Relaxed point defects in CuCaVO4 (Cmcm)

Each is one defect in a periodic cell, named by the atoms that it adds and removes. Nearby atoms may have rearranged, and its site needn't be the most stable one. Unless it was free, the lattice is the bulk crystal's, which may come from another functional.

O in place of one V atom (Ca12Cu12O49V11, charge -7), loosely relaxed in r2SCAN:
84
Lattice="9.0906 -4.5114 0 0 9.0229 6.5659 0 -9.0229 6.5659" pbc="T T T"
O 7.494 -4.324 1.627
V 6.177 -3.117 1.637
O 7.234 -1.685 1.615
Cu 3.019 -1.486 1.614
O 1.597 0.349 1.634
O 4.752 -4.467 1.661
O 9.082 -6.787 2.959
O 3.087 2.3 3.064
O 5.55 -2.57 3.234
Ca 6.229 -0.188 3.215
Ca 3.247 -4.301 3.266
Ca 0.011 0.06 3.287
O 2.85 -1.997 3.404
O 6.115 -6.709 3.456
O 0.069 2.286 3.724
O 1.444 -4.717 4.73
Cu 0.217 -2.739 4.716
O 7.68 -9.35 4.835
V 0.055 -5.793 4.787
O 4.502 -0.1 4.838
Cu 3.095 -7.18 4.915
V 6.101 -5.749 4.897
O 7.47 -4.638 4.916
V 3.058 -1.078 4.857
O 1.714 0.055 4.945
Cu 3.01 1.893 4.908
V 6.067 3.277 4.926
O 4.642 -4.777 5.014
Cu 5.922 -2.831 5.034
O 7.72 -0.23 5.016
O 4.507 -8.962 5.125
V 0.056 3.274 5.087
O 1.498 4.256 5.133
Cu 0.276 6.323 5.071
O 3.206 -2.147 6.129
O 6.157 -6.753 6.237
O 0.107 -6.735 6.178
O 0.287 -2.199 6.418
O 6.051 2.374 6.404
O 2.833 7.015 6.396
Ca 0.012 -8.974 6.53
Ca 6.043 0.045 6.546
O 0.003 2.308 6.509
O 5.504 -11.615 6.613
Ca 2.889 -4.409 6.567
Ca 0.049 -0.066 6.57
Ca 3.312 4.724 6.566
Ca 6.258 -9.152 6.676
O 3.14 -6.769 6.779
O 6.128 -2.318 6.815
O 9 2.197 6.814
O 3.087 2.297 6.761
O 1.469 -4.599 8.145
Cu 8.918 -9.929 8.204
O 4.409 -8.824 8.24
V 3.071 -7.695 8.223
Cu 7.201 -6.369 8.164
O 7.389 -4.489 8.204
O 4.506 -4.113 8.237
V 6.03 -3.339 8.21
Cu 0.438 -2.744 8.182
O 7.646 0.168 8.237
O 4.48 0.301 8.197
O 1.646 0.37 8.193
V 9.084 1.167 8.186
V 3.075 1.326 8.193
Cu 5.95 2.92 8.225
O 1.481 4.708 8.179
O 7.435 -8.198 8.261
Cu 0.346 2.95 8.275
O 6.199 -2.336 9.6
O 3.091 2.3 9.627
Ca 2.712 -4.109 9.831
Ca 0.125 -0.26 9.814
Ca 5.991 -0.013 9.889
O 0.875 -2.386 9.972
O 0.041 2.184 9.98
O 6.107 -6.831 10.226
O 3.528 -1.979 10.276
O 4.637 -4.735 11.324
O 7.512 -4.733 11.435
Cu 5.867 -2.827 11.372
O 1.728 0.061 11.449
V 3.124 -1.009 11.573

O in place of one V atom (Ca12Cu12O49V11, charge -2, atomic moments summing to 2.9 μB), loosely relaxed in r2SCAN:
84
Lattice="9.0906 -4.5114 0 0 9.0229 6.5659 0 -9.0229 6.5659" pbc="T T T"
Cu 3.066 -1.737 1.446
V 6.051 -3.319 1.634
O 1.602 0.21 1.586
O 4.689 -4.426 1.671
O 7.477 -4.297 1.651
O 6.049 -2.317 3.036
O 2.993 2.193 3.015
Ca 0.041 -0.093 3.223
Ca 6.213 0.093 3.208
Ca 3.046 -4.498 3.302
O 0.027 -2.475 3.299
O 3.06 -2.147 3.279
O 6.062 -6.769 3.455
O 9.062 -2.364 3.834
V 3.123 -1.226 4.75
Cu 3.021 -7.315 4.829
O 4.543 -0.22 4.823
O 1.739 -0.146 4.829
O 7.568 -9.294 4.901
V 6.127 -5.786 4.868
O 7.52 -4.771 4.866
O 4.745 -4.713 4.871
O 1.376 -4.583 4.917
Cu 6.005 -2.812 4.862
Cu 2.954 1.675 4.852
O 1.489 4.252 4.93
V 9.061 -10.159 4.984
O 7.748 -0.133 4.998
V 0.044 3.293 5.05
V 6.028 3.306 4.994
O 4.64 4.372 5.014
Cu 0.364 -2.718 5.163
Cu 8.89 1.593 5.398
O 3.128 -2.27 6.067
O 2.996 6.812 6.191
O 6.157 -6.766 6.277
Ca 5.758 -9.155 6.424
O 0.042 -6.517 6.423
O 6.064 2.285 6.398
Ca 9.062 -13.345 6.538
Ca 3.112 -4.573 6.529
Ca 6.061 -0.091 6.537
Ca 0.086 0.163 6.451
O 0.04 2.476 6.572
Ca 3.023 4.445 6.605
O 5.988 -11.466 6.719
O 3.078 -6.917 6.676
O 6.144 -2.47 6.721
O 2.967 2.039 6.722
O 0.263 -2.033 6.888
O 0.007 6.891 7.097
Cu 7.445 -6.82 7.746
O 7.289 -8.828 7.836
Cu 9.087 -8.868 8.058
O 7.472 -4.604 8.084
V 6.121 -3.472 8.135
O 4.354 -8.889 8.23
V 3.01 -7.805 8.165
O 4.695 -4.385 8.166
O 1.77 -4.028 8.176
Cu 1.742 -2.082 8.15
O 1.66 -0.02 8.219
O 4.474 0.185 8.16
O 7.7 0.16 8.225
V 3.028 1.1 8.17
Cu 5.949 2.723 8.214
O 1.412 4.691 8.248
Cu 0.028 2.853 8.387
V 0.001 5.723 8.363
O 8.344 -7.499 9.371
O 6.174 -2.497 9.573
O 2.987 2.141 9.555
Ca 8.985 -4.472 9.811
Ca 6.052 -0.125 9.788
Ca 3.114 -4.507 9.851
O 2.901 -2.14 9.878
O 5.929 -6.652 10.189
O 0.092 -2.205 10.228
O 0.041 2.319 10.172
V 2.897 -1.235 11.323
O 4.277 -0.171 11.269
Cu 6.115 -2.889 11.436
O 1.544 -0.156 11.432
O 7.426 -4.641 11.513

O in place of one V atom (Ca12Cu12O49V11, charge -4, atomic moments summing to 2.9 μB), relaxed in r2SCAN:
84
Lattice="9.0906 -4.5114 0 0 9.0229 6.5659 0 -9.0229 6.5659" pbc="T T T"
O 4.778 -4.523 1.598
O 7.494 -4.338 1.616
V 6.134 -3.21 1.618
O 1.609 0.303 1.639
O 7.182 -1.713 1.713
Cu 2.955 -1.549 1.651
O 3.173 2.167 3.073
O 9.061 -6.85 3.179
O 5.463 -2.653 3.205
Ca 6.13 -0.23 3.207
O 6.118 -6.608 3.322
Ca 3.304 -4.275 3.272
Ca 0.009 0.047 3.285
O 2.829 -1.99 3.45
O 0.15 2.325 3.713
V 6.117 -5.79 4.839
O 1.554 -4.668 4.847
V 6.173 3.253 4.809
O 4.704 4.203 4.789
O 7.805 -9.083 4.913
Cu 3.04 -7.238 4.884
V 0.119 -5.618 4.906
O 7.469 -4.658 4.923
V 2.989 -1.122 4.922
O 7.681 -0.206 4.916
O 4.444 -0.118 4.914
Cu 3.251 1.76 4.931
O 4.676 -4.814 5.022
Cu 5.932 -2.885 4.988
O 1.617 -0.048 4.979
V 0.068 3.403 5.01
O 1.442 4.488 5.018
Cu 0.264 6.377 4.964
Cu 8.806 -7.158 5.131
O 6.159 -6.929 6.063
O 3.015 -2.228 6.183
O 6.174 2.281 6.236
O 0.091 -6.58 6.32
O 2.892 7.011 6.422
Ca 0.02 -8.911 6.535
O 0.051 2.547 6.501
Ca 3.264 4.707 6.546
O 5.582 -11.661 6.582
Ca 6.165 -9.285 6.633
Ca 3.039 -4.514 6.592
Ca 6.083 -0.032 6.559
Ca 0.005 0.252 6.556
O 3.136 2.314 6.745
O 3.146 -6.854 6.755
O 6.157 -2.399 6.777
O 0.05 6.773 6.843
O 8.933 -6.433 6.885
Cu 6.009 2.878 8.036
Cu 8.831 -9.91 8.119
O 4.424 -8.909 8.186
O 7.518 -8.372 8.198
V 3.095 -7.786 8.196
O 1.463 -4.64 8.208
O 4.61 -4.225 8.24
V 6.068 -3.346 8.219
Cu 0.744 -2.927 8.2
O 7.742 0.232 8.208
O 4.519 0.32 8.206
O 1.668 0.422 8.162
V 3.118 1.347 8.185
O 1.497 4.792 8.241
Cu 7.455 -6.511 8.275
O 7.423 -4.477 8.254
Cu 0.211 3.052 8.307
V 0.054 5.793 8.268
O 6.157 -2.283 9.576
O 3.099 2.312 9.622
Ca 2.977 -4.524 9.845
O 0.164 -2.07 9.77
Ca 0.121 0.102 9.827
Ca 6.099 0.092 9.874
O 6.242 -6.717 9.964
O 0.042 2.419 10.068
O 3.117 -2.244 10.269
Cu 5.955 -2.859 11.343
O 7.496 -4.619 11.438
V 3.058 -1.133 11.517
O 4.524 -0.186 11.51
O 1.726 0.032 11.467

O in place of one V atom (Ca12Cu12O49V11, charge -6, atomic moments summing to 1 μB), loosely relaxed in r2SCAN:
84
Lattice="9.0906 -4.5114 0 0 9.0229 6.5659 0 -9.0229 6.5659" pbc="T T T"
O 7.497 -4.322 1.631
V 6.176 -3.125 1.644
O 7.233 -1.683 1.642
Cu 3.047 -1.488 1.595
O 1.609 0.344 1.632
O 4.771 -4.475 1.657
O 0.007 -2.3 2.993
O 3.077 2.318 3.05
O 5.543 -2.579 3.24
Ca 6.219 -0.192 3.221
Ca 3.262 -4.291 3.264
Ca 0.016 0.052 3.278
O 2.858 -1.986 3.387
O 6.122 -6.712 3.466
O 0.079 2.28 3.739
O 1.445 -4.68 4.735
O 7.683 -9.34 4.842
V 0.065 -5.77 4.791
Cu 0.205 -2.745 4.771
V 3.063 -1.085 4.848
O 4.507 -0.106 4.845
Cu 3.098 -7.198 4.902
V 6.111 -5.759 4.909
O 7.464 -4.633 4.913
O 1.714 0.042 4.938
Cu 2.995 1.892 4.893
V 6.075 3.28 4.912
O 4.657 -4.787 5.012
Cu 5.929 -2.832 5.038
O 7.723 -0.217 5.008
O 4.513 -8.974 5.116
V 0.058 3.287 5.086
O 1.497 4.274 5.128
Cu 0.219 6.295 5.068
O 3.185 -2.171 6.109
O 0.125 -6.709 6.184
O 6.163 -6.75 6.265
O 6.055 2.375 6.388
O 2.849 6.998 6.384
Ca 0.011 -8.955 6.535
O 0.24 -2.167 6.474
Ca 0.047 -0.006 6.547
Ca 6.048 0.046 6.549
O 0.001 2.34 6.52
O 5.521 -11.603 6.62
Ca 2.918 -4.43 6.555
Ca 3.314 4.703 6.57
Ca 6.249 -9.178 6.672
O 3.129 -6.777 6.766
O 6.13 -2.326 6.822
O 9.022 2.216 6.827
O 3.08 2.28 6.753
O 1.453 -4.528 8.128
Cu 8.911 -9.903 8.192
O 4.421 -8.812 8.24
V 3.074 -7.694 8.217
Cu 7.174 -6.394 8.154
O 7.397 -4.501 8.201
O 4.529 -4.138 8.236
V 6.036 -3.346 8.213
Cu 0.367 -2.81 8.19
O 7.664 0.18 8.232
O 4.477 0.3 8.196
O 1.642 0.351 8.191
V 3.068 1.314 8.189
Cu 5.967 2.901 8.224
O 1.481 4.715 8.184
V 0.007 5.692 8.194
O 7.476 -8.212 8.257
Cu 0.335 2.959 8.29
O 6.195 -2.347 9.602
O 3.086 2.296 9.617
Ca 2.733 -4.132 9.837
Ca 0.111 -0.223 9.823
Ca 6 -0.014 9.884
O 0.793 -2.393 9.953
O 0.048 2.197 9.995
O 6.125 -6.808 10.189
O 3.483 -1.98 10.257
O 4.646 -4.731 11.321
O 7.507 -4.716 11.44
Cu 5.872 -2.834 11.378
O 1.72 0.033 11.449
V 3.127 -1.016 11.57

Ca in place of one O atom (Ca13Cu12O47V12, charge +2, atomic moments summing to 1.8 μB), relaxed in r2SCAN:
84
Lattice="9.0906 -4.5114 0 0 9.0229 6.5659 0 -9.0229 6.5659" pbc="T T T"
Ca 9.026 -4.474 0.049
Cu 3.143 -1.689 1.58
O 4.862 -4.422 1.695
V 6.108 -3.206 1.711
O 1.554 0.251 1.693
O 7.718 -3.87 1.95
O 5.939 -2.217 3.15
Ca 0.076 -0.819 3.101
O 2.918 2.196 3.143
O 8.85 -7.518 3.268
Ca 3.026 -4.56 3.258
Ca 5.941 0.192 3.301
O 6.073 -6.629 3.411
O 2.869 -2.167 3.401
Ca 8.143 -2.446 3.965
O 7.566 -4.655 4.734
V 0.007 -5.757 4.753
V 6.115 -5.651 4.833
V 2.888 -1.187 4.84
O 7.51 -0.436 4.834
O 1.461 -0.197 4.787
O 4.238 -0.096 4.844
O 7.637 -9.319 4.94
O 1.423 -4.734 4.911
O 4.698 -4.609 4.89
V 6.077 3.353 4.895
Cu 3.202 -7.306 4.984
Cu 5.446 -2.724 4.984
Cu 2.986 1.761 4.977
O 1.353 4.602 5.125
Cu 0.54 6.481 5.091
Cu 8.965 -7.627 5.178
V 8.961 -0.529 5.953
O 0.006 -6.859 6.077
O 9.077 -2.346 6.13
O 6.125 -6.594 6.271
O 2.938 -2.107 6.303
O 6.067 2.336 6.306
O 3.234 6.867 6.318
Ca 9.065 -4.633 6.536
Ca 5.872 -0.003 6.467
Ca 6.008 -8.978 6.561
Ca 3.068 -4.43 6.586
Ca 3.188 4.524 6.59
O 6.09 -11.355 6.809
O 2.971 -6.788 6.813
O 5.886 -2.335 6.802
O 3.069 2.166 6.814
O 9.074 -6.923 6.913
O 0.169 6.847 7.075
Cu 0.618 -5.829 7.451
O 7.877 -0.075 7.633
Cu 0.08 2.427 8.017
Cu 6.053 -6.095 8.112
Cu 5.885 2.766 8.135
O 1.504 4.527 8.113
O 4.333 -8.835 8.2
O 7.428 -4.308 8.169
V 6.008 -3.288 8.238
Cu 3.03 -1.644 8.16
O 1.617 0.149 8.202
O 4.428 0.154 8.236
V 3.019 1.189 8.241
V 0.079 5.535 8.197
O 7.576 -8.836 8.291
V 2.957 -7.765 8.251
O 1.376 -4.418 8.339
O 4.626 -4.354 8.276
V 9.008 -7.867 8.351
O 6.073 -2.328 9.669
O 3.044 2.126 9.688
O 9.081 -6.898 9.757
Ca 9.056 -4.535 9.842
Ca 6.152 0.015 9.773
O 0.01 2.375 9.858
O 6.047 -6.536 9.977
Ca 2.98 -4.473 9.959
O 3.113 -2.131 10.002
V 3.091 -1.2 11.45
O 4.402 -0.022 11.419
O 4.719 -4.591 11.484
O 7.471 -4.648 11.508
Cu 6.025 -2.77 11.525
O 1.51 -0.46 11.525

Ca in place of one O atom (Ca13Cu12O47V12, charge +4), loosely relaxed in r2SCAN:
84
Lattice="9.0906 -4.5114 0 0 9.0229 6.5659 0 -9.0229 6.5659" pbc="T T T"
Cu 3.086 -1.666 1.601
O 4.875 -4.427 1.688
V 6.102 -3.201 1.68
O 1.592 0.232 1.705
O 7.719 -3.871 1.899
O 5.976 -2.212 3.131
Ca 0.089 -0.839 3.053
O 2.935 2.213 3.146
O 8.903 -7.541 3.246
Ca 3.077 -4.554 3.278
Ca 5.897 0.187 3.306
O 6.079 -6.625 3.404
O 2.905 -2.164 3.427
Ca 8.192 -2.508 3.782
V 9.078 -10.259 4.709
O 7.593 -4.645 4.682
V 6.134 -5.635 4.82
O 1.443 -0.206 4.763
O 7.629 -9.282 4.881
O 1.423 -4.741 4.892
O 4.739 -4.58 4.897
V 2.881 -1.173 4.853
O 7.581 -0.506 4.864
O 4.224 -0.066 4.859
V 6.105 3.345 4.895
Cu 3.076 -7.326 4.99
Cu 5.503 -2.691 4.967
Cu 3.014 1.806 4.979
Cu 9.012 -7.694 5.18
O 1.199 4.511 5.247
Cu 0.464 6.438 5.18
V 8.87 -0.662 5.98
O 9.035 -11.326 6.053
O 0.009 2.142 6.054
O 6.174 -6.557 6.274
O 2.91 -2.072 6.332
O 6.085 2.32 6.304
O 3.106 6.862 6.341
Ca 9.044 -4.825 6.488
Ca 5.763 0.037 6.524
Ca 9.066 -13.444 6.608
Ca 6.094 -8.962 6.593
Ca 3.084 -4.41 6.572
Ca 3.247 4.544 6.592
O 6.046 -11.351 6.781
O 2.916 -6.764 6.819
O 5.884 -2.266 6.782
O 3.079 2.22 6.812
O 9.06 -7.048 6.96
O 0.181 6.874 7.152
Cu 0.68 -5.846 7.417
O 7.934 -0.058 7.525
Cu 9.06 -2.367 7.95
Cu 5.949 -6.124 8.112
O 7.58 -4.07 8.123
O 1.457 0.358 8.144
Cu 5.924 2.753 8.128
O 1.541 4.603 8.114
O 4.374 -8.778 8.179
O 4.715 -4.377 8.238
V 6.042 -3.234 8.208
Cu 3.079 -1.665 8.191
V 2.958 1.242 8.235
V 0.119 5.524 8.206
V 2.974 -7.75 8.251
O 4.301 0.115 8.25
O 7.623 -8.934 8.406
V 9.041 -7.949 8.43
O 1.411 -4.475 8.386
O 6.031 -2.294 9.646
O 3.029 2.14 9.697
O 0.029 -2.453 9.84
O 9.074 -2.114 9.816
Ca 5.998 0.039 9.847
Ca 9.065 -4.594 9.866
Ca 3.074 -4.464 9.932
O 6.078 -6.536 9.969
O 3.069 -2.114 10.039
O 7.509 -4.689 11.529
O 4.762 -4.573 11.484
Cu 5.988 -2.74 11.495
V 3.071 -1.172 11.489
O 1.563 -0.308 11.529
O 4.408 -0.039 11.512

Ca in place of one O atom (Ca13Cu12O47V12, charge +3, atomic moments summing to 0.9 μB), loosely relaxed in r2SCAN:
84
Lattice="9.0906 -4.5114 0 0 9.0229 6.5659 0 -9.0229 6.5659" pbc="T T T"
Ca 9.036 -4.46 0.058
Cu 3.145 -1.684 1.585
O 4.87 -4.409 1.693
V 6.113 -3.192 1.702
O 1.576 0.224 1.69
O 7.726 -3.858 1.946
O 5.952 -2.198 3.143
Ca 0.081 -0.831 3.083
O 2.921 2.193 3.141
O 8.88 -7.543 3.227
Ca 3.061 -4.552 3.27
Ca 5.937 0.205 3.3
O 6.083 -6.629 3.419
O 2.884 -2.167 3.408
Ca 8.137 -2.471 3.936
V 9.089 -10.272 4.747
O 7.588 -4.653 4.728
V 6.128 -5.641 4.837
V 2.884 -1.18 4.839
O 1.452 -0.197 4.773
O 4.233 -0.085 4.836
O 7.637 -9.307 4.914
O 1.421 -4.743 4.896
O 4.72 -4.594 4.896
O 7.55 -0.405 4.861
V 6.086 3.353 4.901
Cu 3.187 -7.299 4.986
Cu 5.434 -2.682 4.971
Cu 2.989 1.782 4.975
O 1.3 4.564 5.133
Cu 0.541 6.487 5.108
Cu 8.991 -7.658 5.154
V 8.949 -0.556 5.946
O 9.072 -11.357 6.079
O 0.011 2.19 6.138
O 6.14 -6.576 6.281
O 2.933 -2.088 6.309
O 6.056 2.339 6.316
O 3.208 6.846 6.327
Ca 9.077 -4.694 6.529
Ca 5.815 0.018 6.482
Ca 6.034 -8.967 6.57
Ca 3.072 -4.423 6.578
Ca 3.226 4.517 6.586
O 6.088 -11.352 6.795
O 2.957 -6.786 6.814
O 5.891 -2.307 6.786
O 3.047 2.175 6.813
O 9.076 -6.968 6.906
O 0.165 6.827 7.108
Cu 0.639 -5.84 7.449
O 7.863 -0.079 7.599
Cu 9.062 -2.151 8.017
Cu 6.03 -6.074 8.119
Cu 5.879 2.761 8.144
O 1.528 4.576 8.116
O 4.354 -8.819 8.195
V 2.966 -7.77 8.248
O 7.475 -4.233 8.151
V 6.016 -3.267 8.22
Cu 3.012 -1.645 8.171
O 1.584 0.175 8.205
O 4.39 0.159 8.245
V 2.991 1.205 8.247
V 0.084 5.491 8.179
O 7.595 -8.862 8.318
O 1.391 -4.436 8.345
O 4.653 -4.358 8.257
V 9.024 -7.893 8.36
O 6.062 -2.32 9.658
O 3.029 2.139 9.693
O 0.004 -2.409 9.765
Ca 6.082 0.017 9.804
Ca 9.051 -4.56 9.856
Ca 3.014 -4.481 9.941
O 9.082 -2.15 9.861
O 6.065 -6.527 9.978
O 3.104 -2.137 10.012
O 7.487 -4.668 11.53
O 4.734 -4.581 11.477
Cu 6.022 -2.765 11.511
V 3.083 -1.21 11.465
O 1.496 -0.485 11.542
O 4.385 -0.025 11.452

Ca in place of one O atom (Ca13Cu12O47V12, charge +1, atomic moments summing to 0.9 μB), loosely relaxed in r2SCAN:
84
Lattice="9.0906 -4.5114 0 0 9.0229 6.5659 0 -9.0229 6.5659" pbc="T T T"
Ca 9.014 -4.484 0.079
Cu 3.138 -1.692 1.62
O 4.838 -4.405 1.716
V 6.126 -3.176 1.702
O 1.603 0.147 1.688
O 7.782 -3.85 1.967
Ca 0.06 -0.883 3.095
O 2.887 2.185 3.133
Ca 3.001 -4.529 3.22
O 0.049 -3.066 3.168
O 5.987 -2.193 3.2
Ca 5.964 0.155 3.329
O 6.132 -6.64 3.394
O 2.956 -2.146 3.453
Ca 8.11 -2.55 3.962
V 9.066 -10.272 4.751
V 6.125 -5.674 4.837
O 7.611 -4.679 4.766
O 1.495 -0.17 4.781
O 7.652 -9.262 4.928
O 1.441 -4.805 4.913
O 4.688 -4.62 4.864
V 2.924 -1.164 4.879
O 7.663 -0.359 4.889
O 4.297 -0.106 4.908
V 6.1 3.331 4.878
Cu 3.142 -7.285 4.982
Cu 5.427 -2.73 4.993
Cu 2.901 1.783 4.971
O 1.516 4.605 5.02
Cu 9.074 -7.626 5.086
Cu 0.364 6.459 5.082
V 0.091 3.882 5.727
O 9.044 -11.369 6.081
O 0.005 2.179 6.198
O 6.108 -6.626 6.289
O 2.93 -2.104 6.334
O 6.027 2.342 6.3
O 3.136 6.876 6.358
Ca 3.088 -4.451 6.537
Ca 0.003 -0.138 6.544
Ca 5.941 0.014 6.547
Ca 6.042 -8.989 6.592
Ca 3.296 4.547 6.58
O 6.075 -11.326 6.757
O 2.929 -6.813 6.824
O 5.921 -2.317 6.787
O 3.027 2.187 6.801
O 9.087 -6.967 6.859
O 9.088 2.251 7.006
Cu 0.633 -5.847 7.447
Cu 8.68 -1.773 8.01
O 1.538 4.522 8.003
Cu 6.079 -6.125 8.116
O 7.548 -0.012 8.144
Cu 5.876 2.802 8.135
V 0.016 5.385 8.063
O 4.376 -8.803 8.229
O 4.66 -4.387 8.206
O 7.47 -4.273 8.164
V 6.021 -3.289 8.211
Cu 2.997 -1.651 8.19
O 1.604 0.157 8.199
O 4.38 0.17 8.22
V 2.988 1.216 8.23
O 7.616 -8.83 8.323
V 9.049 -7.868 8.328
V 2.958 -7.797 8.256
O 1.406 -4.42 8.307
O 0.036 -2.368 9.731
O 6.021 -2.352 9.651
O 3.017 2.139 9.687
Ca 9.081 -4.487 9.847
Ca 3.069 -4.47 9.888
O 9.027 -2.135 9.858
Ca 6.024 0.03 9.851
O 6.068 -6.573 9.966
O 3.082 -2.11 10.035
O 4.766 -4.581 11.431
O 7.512 -4.703 11.504
Cu 6.018 -2.736 11.495
V 3.043 -1.187 11.495
O 1.515 -0.358 11.543
O 4.358 -0.027 11.51

Ca in place of one Cu atom (Ca13Cu11O48V12, charge +1), loosely relaxed in r2SCAN:
84
Lattice="9.0906 -4.5114 0 0 9.0229 6.5659 0 -9.0229 6.5659" pbc="T T T"
O 4.759 -4.407 1.638
O 7.654 -4.011 1.639
V 6.079 -3.258 1.64
Cu 3.261 -1.75 1.638
O 1.424 0.537 1.639
O 0.009 -2.446 3.086
O 6.057 -2.289 3.067
O 3.025 2.233 3.069
Ca 9.087 -4.685 3.335
Ca 3.055 -4.525 3.276
Ca 6.035 0.056 3.279
O 6.053 -6.66 3.48
O 3.056 -2.16 3.476
O 9.08 -2.363 3.768
V 9.087 -10.248 4.815
O 7.685 -9.203 4.923
Cu 3.007 -7.311 4.94
V 6.044 -5.709 4.924
O 1.406 -4.701 4.912
O 7.443 -4.682 4.938
O 4.669 -4.644 4.917
Cu 0.002 -2.913 4.943
Cu 6.082 -2.798 4.907
V 3.051 -1.192 4.913
O 1.651 -0.166 4.923
O 7.684 -0.179 4.919
O 4.425 -0.124 4.91
Cu 3.008 1.715 4.907
V 6.044 3.315 4.919
O 1.405 4.324 4.932
O 4.668 4.38 4.925
Cu 0.001 6.112 4.899
V 9.086 -1.224 5.025
O 9.081 -11.39 6.069
O 6.036 -6.653 6.37
O 3.051 -2.124 6.363
O 6.052 2.363 6.362
O 3.056 6.863 6.367
O 9.087 -2.155 6.451
Ca 9.088 4.334 6.509
Ca 6.035 -8.967 6.564
Ca 3.052 -4.444 6.551
Ca 0.002 0.019 6.563
Ca 6.045 -0.01 6.559
Ca 3.054 4.498 6.568
O 6.059 -11.31 6.78
O 9.09 -6.874 6.765
O 3.023 -6.788 6.777
O 6.074 -2.363 6.762
O 3.025 2.147 6.766
O 0.009 6.574 6.757
O 4.324 -8.908 8.205
O 7.727 -8.919 8.204
V 3.011 -7.751 8.205
Ca 0.026 -6.326 8.201
Cu 6.029 -6.158 8.205
O 1.367 -4.4 8.205
O 7.457 -4.371 8.207
O 4.664 -4.34 8.206
V 0 -3.301 8.205
V 6.074 -3.309 8.206
Cu 3.053 -1.642 8.205
Cu 9.084 -1.558 8.2
O 1.631 0.137 8.206
O 7.674 0.124 8.205
O 4.426 0.162 8.205
V 3.016 1.193 8.206
Cu 5.865 2.76 8.205
O 1.428 4.632 8.207
V 0.006 5.643 8.205
O -0.001 -2.36 9.643
O 3.026 2.145 9.646
O 6.073 -2.363 9.65
Ca 0.002 0.022 9.849
Ca 3.051 -4.444 9.858
Ca 6.046 -0.01 9.85
O 6.038 -6.653 10.04
O 9.089 -2.152 9.952
O 3.051 -2.124 10.047
O 7.441 -4.678 11.473
Cu 6.087 -2.804 11.507
V 3.052 -1.192 11.497
O 1.652 -0.165 11.486
O 4.426 -0.125 11.499

Ca in place of one V atom (Ca13Cu12O48V11, charge -3), loosely relaxed in r2SCAN:
84
Lattice="9.0906 -4.5114 0 0 9.0229 6.5659 0 -9.0229 6.5659" pbc="T T T"
O 4.657 -4.43 1.643
O 7.46 -4.351 1.643
V 6.031 -3.344 1.642
Cu 3.059 -1.71 1.641
O 4.362 0.063 1.643
O 1.58 0.185 1.642
O 0 -2.332 2.997
O 5.951 -2.436 3.101
O 3.115 2.088 3.096
Ca 3.032 -4.492 3.301
Ca 9.082 -4.483 3.298
Ca 6.072 -0.054 3.261
O 6.096 -6.667 3.493
O 2.996 -2.152 3.49
O 9.084 -2.204 3.53
Cu 0.013 -2.542 4.794
V 9.089 -10.221 4.928
O 7.668 -9.224 4.919
Cu 3.006 -7.311 4.909
V 6.077 -5.708 4.938
O 1.423 -4.717 4.91
O 4.645 -4.728 4.922
O 7.389 -4.56 4.912
Cu 6.083 -2.805 4.949
V 3.015 -1.196 4.938
O 4.447 -0.214 4.945
O 7.672 -0.193 4.929
O 1.707 -0.043 4.901
Cu 3.004 1.713 4.942
V -0.001 3.316 4.92
V 6.076 3.315 4.912
O 1.424 4.308 4.94
O 4.645 4.298 4.924
Cu 9.081 1.96 5.049
O 9.085 -11.234 6.317
O 6.063 -6.668 6.37
O 3.036 -2.16 6.367
O 0 2.395 6.382
O 6.092 2.359 6.358
O 2.991 6.871 6.357
O 0.023 -2.061 6.493
Ca 3.034 4.533 6.549
Ca 6.07 -9.075 6.588
Ca 2.996 -4.566 6.595
Ca 6.076 0.013 6.55
Ca 0.014 0.065 6.557
O 5.95 -11.458 6.751
O 3.118 -6.935 6.753
O 6.047 -2.321 6.776
O 3.06 2.189 6.773
O 9.086 2.172 6.846
Cu 9.082 -10.577 8.201
O 7.451 -9.299 8.207
V 3.022 -7.85 8.208
Ca 9.062 -7.822 8.206
Cu 6.131 -6.279 8.209
O 1.603 -4.768 8.209
O 4.696 -4.353 8.207
O 7.458 -4.303 8.208
V 6.058 -3.291 8.208
Cu 2.885 -1.786 8.205
O 7.679 0.119 8.208
O 1.69 0.185 8.208
O 4.474 0.203 8.208
V 3.07 1.227 8.208
Cu 0.003 2.821 8.206
Cu 6.063 2.802 8.209
O 1.429 4.639 8.207
V 0.005 5.659 8.207
O 6.045 -2.323 9.641
O 3.06 2.187 9.644
Ca 2.996 -4.567 9.821
O 0.013 -2.058 9.919
Ca 6.076 0.01 9.865
Ca 0.013 0.067 9.86
O 6.06 -6.669 10.047
O 3.032 -2.159 10.044
O 0.002 2.395 10.029
O 7.387 -4.559 11.504
Cu 6.085 -2.804 11.47
V 3.013 -1.197 11.474
O 4.446 -0.217 11.47
O 1.705 -0.045 11.511
Ca 9.082 -4.492 13.117
